Relaxed surfaces of KGaBr4 (R3c)

Miller indices refer to the conventional cell with roughly a = 22.3 Å, c = 8.8 Å. A slab's termination, or an adsorbate's site, needn't be the most stable one. Unless it was free, the lattice is the bulk crystal's, which may come from another functional.

A (10-10) slab (48 Br, 12 Ga and 12 K atoms), relaxed in r2SCAN+rVV10 with the first 28 atoms held:
72
Lattice="8.7622 0 0 0 21.7053 0 0 0 28.6567" pbc="T T F"
Ga 5.741 1.939 11.86
Ga 1.36 19.767 11.86
Br 5.935 6.582 12.692
Br 1.554 15.124 12.692
Br 4.296 3.369 13.014
Ga 7.202 8.542 12.954
Ga 2.821 13.163 12.954
Br 8.677 18.337 13.014
K 2.97 8.473 13.213
K 7.351 13.232 13.213
Br 6.795 0.538 13.391
Br 2.414 21.168 13.391
Br 5.756 10.257 13.615
Br 1.375 11.448 13.615
Br 8.677 3.964 14.046
Br 4.296 17.741 14.046
Br 0.037 8.074 14.611
Br 4.418 13.631 14.611
Br 2.957 5.919 15.438
Br 7.338 15.787 15.438
K 5.891 4.508 15.791
K 1.51 17.197 15.791
Ga 1.36 4.249 15.861
Ga 5.741 17.456 15.861
Br 2.414 2.223 16.309
Br 6.795 19.483 16.309
Br 3.015 10.12 16.558
Br 7.396 11.585 16.558
Br 1.019 6.742 7.819
Br 5.4 14.963 7.819
Br 4.099 4.717 8.941
Br 8.481 16.988 8.941
Ga 2.62 6.442 9.487
Ga 7.001 15.263 9.487
K 6.954 6.383 9.58
K 2.573 15.323 9.58
Br 3.845 8.407 9.877
Br 8.226 13.299 9.877
Br 4.503 0.686 10.311
Br 0.122 21.019 10.311
Br 7.333 3.175 10.634
Br 2.952 18.53 10.634
Br 8.24 9.15 10.963
Br 3.859 12.556 10.963
Br 1.502 5.821 11.461
Br 5.883 15.884 11.461
K 1.549 2.162 11.636
K 5.93 19.544 11.636
Br 5.851 7.669 16.964
Br 1.47 14.036 16.964
Br 6.534 1.444 17.549
Br 2.153 20.261 17.549
Br 0.035 4.907 17.695
Br 4.416 16.798 17.695
K 0.014 8.809 17.897
K 4.395 12.896 17.897
Ga 4.208 8.862 18.162
Ga 8.589 12.844 18.162
Br 4.536 4.434 18.857
Br 0.154 17.272 18.857
K 0.917 1.778 19.115
K 5.298 19.927 19.115
Br 2.694 7.525 19.298
Br 7.075 14.18 19.298
Ga 5.59 2.465 19.467
Ga 1.209 19.24 19.467
Br 5.352 10.254 19.645
Br 0.97 11.451 19.645
Br 3.997 0.975 20.368
Br 8.378 20.73 20.368
Br 7.255 2.843 21.046
Br 2.874 18.863 21.046

A (11-20) slab (24 Br, 6 Ga and 6 K atoms), relaxed in r2SCAN+rVV10:
36
Lattice="8.7622 0 0 2.9207 12.5315 0 0 0 25.3375" pbc="T T F"
Br 4.251 1.93 7.694
Br 7.178 9.037 7.687
Br 4.316 11.659 8.092
Br 6.733 4.642 8.785
Ga 5.835 10.219 9.149
Ga 5.701 2.631 9.361
Br 2.314 5.581 9.429
K 10.23 10.189 9.522
Br 7.393 1.038 9.736
K 1.632 2.305 9.668
Br 4.469 8.832 10.476
Br 7.306 11.47 10.5
Br 8.547 7.803 11.235
Br 4.517 2.871 11.396
Ga 10.018 6.001 11.463
K 5.784 5.993 11.609
Br 1.42 0.177 12.25
Br 8.801 4.133 12.194
Br 2.881 6.443 13.088
Br 10.261 10.399 13.143
K 7.244 12.259 13.728
Br 5.978 9.136 13.942
Ga 11.478 12.267 13.875
Br 7.087 1.537 14.102
Br 5.845 5.204 14.837
Br 3.009 2.567 14.862
Br 8.853 7.304 15.602
K 3.092 8.57 15.669
K 8.769 3.923 15.815
Br 3.774 11.847 15.908
Ga 7.161 8.897 15.976
Ga 4.375 3.954 16.188
Br 8.194 10.908 16.552
Br 2.856 5.393 17.246
Br 5.712 8.196 17.644
Br 5.717 2.771 17.65

A (10-10) slab (48 Br, 12 Ga and 12 K atoms), relaxed in r2SCAN+rVV10 with the first 44 atoms held:
72
Lattice="8.7622 0 0 0 21.7053 0 0 0 32.4102" pbc="T T F"
Br 4.418 4.934 12.926
Br 0.037 16.771 12.926
K 7.351 6.344 13.279
Ga 2.821 6.603 13.349
Ga 7.202 15.102 13.349
K 2.97 15.361 13.279
Br 3.874 8.63 13.797
Br 8.255 13.075 13.797
Br 4.475 0.732 14.046
Br 0.094 20.973 14.046
Br 7.338 3.14 14.379
Br 2.957 18.565 14.379
Br 8.255 9.168 14.728
Br 3.874 12.538 14.728
Br 1.554 5.849 15.178
Br 5.935 15.856 15.178
K 1.51 2.129 15.424
K 5.891 19.576 15.424
Ga 5.741 1.939 15.613
Ga 1.36 19.767 15.613
Br 5.935 6.582 16.446
Br 1.554 15.124 16.446
Ga 7.202 8.542 16.707
Ga 2.821 13.163 16.707
Br 4.296 3.369 16.768
Br 8.677 18.337 16.768
K 2.97 8.473 16.967
K 7.351 13.232 16.967
Br 6.795 0.538 17.144
Br 2.414 21.168 17.144
Br 5.756 10.257 17.368
Br 1.375 11.448 17.368
Br 8.677 3.964 17.799
Br 4.296 17.741 17.799
Br 0.037 8.074 18.364
Br 4.418 13.631 18.364
Br 2.957 5.919 19.192
Br 7.338 15.787 19.192
K 5.891 4.508 19.545
K 1.51 17.197 19.545
Ga 1.36 4.249 19.615
Ga 5.741 17.456 19.615
Br 2.414 2.223 20.063
Br 6.795 19.483 20.063
Br 5.971 10.15 7.944
Br 1.59 11.555 7.944
Br 0.152 7.7 8.032
Br 4.533 14.005 8.032
Ga 7.3 8.779 9.31
Ga 2.919 12.926 9.31
K 2.928 8.915 9.526
K 7.309 12.79 9.526
Br 5.855 7.232 10.335
Br 1.474 14.474 10.335
Br 8.304 10.061 11.002
Br 3.923 11.644 11.002
Br 1.396 6.711 11.491
Br 5.777 14.994 11.491
Br 6.235 1.481 21.223
Br 1.854 20.225 21.223
Br 0.023 4.83 21.449
Br 4.404 16.875 21.449
Br 4.483 4.617 22.562
Br 0.102 17.088 22.562
K 0.588 1.631 22.669
K 4.969 20.074 22.669
Ga 5.353 2.553 23.156
Ga 0.972 19.152 23.156
Br 3.673 1.134 24.002
Br 8.054 20.571 24.002
Br 7.043 2.747 24.735
Br 2.662 18.958 24.735

A (41-50) slab (72 Br, 18 Ga and 18 K atoms), relaxed in r2SCAN+rVV10 with the first 68 atoms held:
108
Lattice="8.7622 0 0 2.9207 33.1553 0 0 0 31.7459" pbc="T T F"
Br 2.414 22.329 11.985
Br 2.835 31.718 12.255
Br 4.475 28.502 12.546
Br 1.497 16.344 12.781
Br 2.957 8.141 12.88
Br 7.396 13.916 12.909
Br 4.475 19.155 13.053
Br 3.015 12.479 13.185
Ga 5.741 26.626 13.173
K 10.272 26.743 13.415
Br 7.216 31.328 13.38
K 5.891 6.823 13.493
Ga 1.36 6.581 13.611
Br 5.878 10.177 13.968
K 4.43 15.549 13.998
Ga 10.123 22.089 14.046
Br 4.296 25.067 14.146
Ga 8.662 15.397 14.22
Br 8.856 20.114 14.16
K 5.891 22.07 14.314
Br 2.414 4.676 14.434
Br 8.677 23.898 14.371
Br 7.338 27.399 14.712
K 8.811 11.367 14.802
Ga 4.281 11.59 14.953
Br 7.216 17.02 15.083
Br 10.259 29.672 15.117
K 4.43 31.124 15.197
Ga 8.662 31.392 15.217
Br 6.795 0.311 15.274
Br 8.856 7.667 15.264
Br 6.795 4.324 15.45
Br 2.957 21.942 15.762
Br 9.716 14.311 15.988
Br 2.835 17.8 15.984
Br 2.414 1.015 16.086
Br 5.335 13.255 16.191
Br 2.835 10.404 16.357
Br 4.475 7.188 16.648
Br 4.418 28.185 16.883
Br 5.878 19.982 16.982
Br 10.316 25.758 17.011
Br 7.396 30.997 17.155
Ga 5.741 5.312 17.275
Br 5.935 24.32 17.287
K 1.51 5.429 17.517
Br 7.216 10.014 17.482
K 8.811 18.664 17.595
Ga 4.281 18.423 17.713
Ga 1.36 0.775 18.148
Br 8.799 22.018 18.07
K 7.351 27.39 18.1
Br 4.296 3.753 18.248
Ga 2.821 27.239 18.322
Br 3.015 31.955 18.262
K 5.891 0.756 18.416
Br 8.677 2.583 18.473
Br 5.335 16.517 18.536
Br 7.338 6.085 18.814
K 2.97 23.208 18.904
Ga 7.202 23.431 19.054
Br 1.497 8.358 19.219
Br 10.137 28.861 19.185
K 4.43 9.809 19.299
Ga 8.662 10.077 19.319
Br 9.716 12.152 19.376
Br 3.015 19.509 19.366
Br 9.716 16.165 19.552
Br 8.308 27.406 7.805
Br 2.628 29.613 8.495
Br 7.395 4.473 8.599
Br 4.508 1.994 8.867
Br 0.178 0.674 9.103
Br 3.996 19.404 9.312
Ga 9.916 28.027 9.376
K 5.454 28.064 9.441
Br 5.896 31.394 9.869
Ga 5.819 3.547 10.044
Br 2.392 26.173 10.12
K 1.439 3.612 10.17
K 8.842 32.674 10.72
Br 4.382 5.236 10.84
Br 7.088 17.624 10.778
Ga 4.322 32.851 10.84
Ga 5.603 19.414 11.003
Br 6.817 21.419 11.043
K 9.95 19.338 11.155
Br 8.815 29.008 11.204
Br 6.78 25.65 11.336
Br 8.686 6.078 11.824
Br 6.845 2.52 11.88
Br 2.503 1.288 12.146
Br 2.921 0.688 19.892
Br 3.95 26.168 20.056
Br 8.352 25.075 20.249
Br 5.015 13.01 20.436
Br 5.739 22.32 20.478
Br 7.514 19.141 20.596
Br 7.344 9.736 21.233
K 3.943 16.545 21.378
Ga 8.67 17.284 21.358
K 8.221 12.792 22.172
Br 2.984 10.338 22.301
Br 7.115 15.835 22.399
Ga 4.031 12.405 22.496
Br 2.438 14.063 23.019
Br 10.242 17.91 22.96
Br 5.652 12.386 24.164

A (11-20) slab (24 Br, 6 Ga and 6 K atoms), relaxed in r2SCAN+rVV10 with the first 18 atoms held:
36
Lattice="8.7622 0 0 2.9207 12.5315 0 0 0 27.3972" pbc="T T F"
K 5.891 2.434 11.319
Ga 1.36 2.693 11.388
Br 6.795 5.603 11.476
K 5.891 10.242 11.569
Ga 10.123 10.053 11.76
Br 2.414 4.672 12.014
Br 8.856 11.62 12.966
Br 8.677 2.032 13.103
Br 2.414 8.522 13.161
Br 6.795 8.522 14.236
Br 4.296 2.032 14.294
Br 4.475 11.62 14.431
Br 6.795 4.672 15.384
Ga 5.741 10.053 15.637
K 10.272 10.242 15.828
Br 2.414 5.603 15.921
Ga 5.741 2.693 16.009
K 1.51 2.434 16.078
Br 7.342 6.427 7.718
Br 4.478 4.164 8.757
K 1.437 6.119 9.328
Br 8.878 2.976 9.424
Ga 5.787 6.006 9.403
Br 4.355 7.866 9.608
Br 8.665 8.939 10.283
Br 2.88 11.284 10.49
Br 2.975 1.03 10.939
Br 7.356 1.03 16.459
Br 7.261 11.284 16.907
Br 4.284 8.939 17.114
Br 8.736 7.866 17.789
Br 4.497 2.976 17.973
Ga 1.406 6.006 17.994
K 5.818 6.119 18.07
Br 8.859 4.164 18.64
Br 2.961 6.427 19.679

A (11-20) slab (48 Br, 12 Ga and 12 K atoms), relaxed in r2SCAN+rVV10 with the first 42 atoms held:
72
Lattice="8.7622 0 0 2.9207 12.5315 0 0 0 36.1901" pbc="T T F"
K 5.891 6.121 11.751
Br 1.497 0.209 12.176
Br 8.856 4.223 12.246
Br 10.316 10.488 13.092
Br 2.957 6.474 13.161
K 7.351 12.387 13.587
Br 5.935 9.22 13.824
Ga 11.583 12.317 13.846
Br 7.216 1.601 14.131
Br 2.835 2.633 14.726
Br 5.878 5.021 14.955
Br 8.799 7.302 15.316
K 2.97 8.699 15.716
Ga 7.202 8.959 15.785
Br 3.874 11.869 15.873
K 8.811 3.977 15.966
Ga 4.281 3.787 16.156
Br 8.255 10.938 16.41
Br 3.015 5.354 17.363
Br 5.756 8.298 17.499
Br 5.335 2.256 17.557
Br 0.954 2.256 18.633
Br 10.137 8.298 18.691
Br 7.396 5.354 18.827
Br 3.874 10.938 19.78
Ga 8.662 3.787 20.034
K 4.43 3.977 20.224
Br 8.255 11.869 20.318
Ga 2.821 8.959 20.406
K 7.351 8.699 20.474
Br 4.418 7.302 20.874
Br 1.497 5.021 21.235
Br 7.216 2.633 21.464
Br 2.835 1.601 22.059
Ga 7.202 12.317 22.344
Br 10.316 9.22 22.366
K 2.97 12.387 22.604
Br 7.338 6.474 23.029
Br 5.935 10.488 23.098
Br 4.475 4.223 23.944
Br 5.878 0.209 24.014
K 1.51 6.121 24.439
Br 7.243 9.083 7.611
Br 4.318 2.077 7.72
Br 4.394 11.73 8.039
Br 6.793 4.776 8.872
Ga 5.903 10.263 9.075
Ga 5.775 2.746 9.396
Br 2.427 5.622 9.484
K 10.322 10.266 9.473
Br 7.458 1.132 9.734
K 1.7 2.39 9.693
Br 4.532 8.861 10.381
Br 7.387 11.504 10.424
Br 8.666 7.876 11.208
Br 4.601 2.937 11.443
Ga 10.112 6.059 11.503
Br 8.982 2.937 24.747
Ga 5.731 6.059 24.687
Br 4.285 7.876 24.982
Br 8.913 8.861 25.809
Br 3.006 11.504 25.767
Br 3.077 1.132 26.456
K 6.081 2.39 26.497
Br 6.808 5.622 26.706
K 5.941 10.266 26.717
Ga 1.394 2.746 26.794
Ga 10.284 10.263 27.115
Br 2.412 4.776 27.318
Br 8.775 11.73 28.151
Br 8.699 2.077 28.47
Br 2.862 9.083 28.579
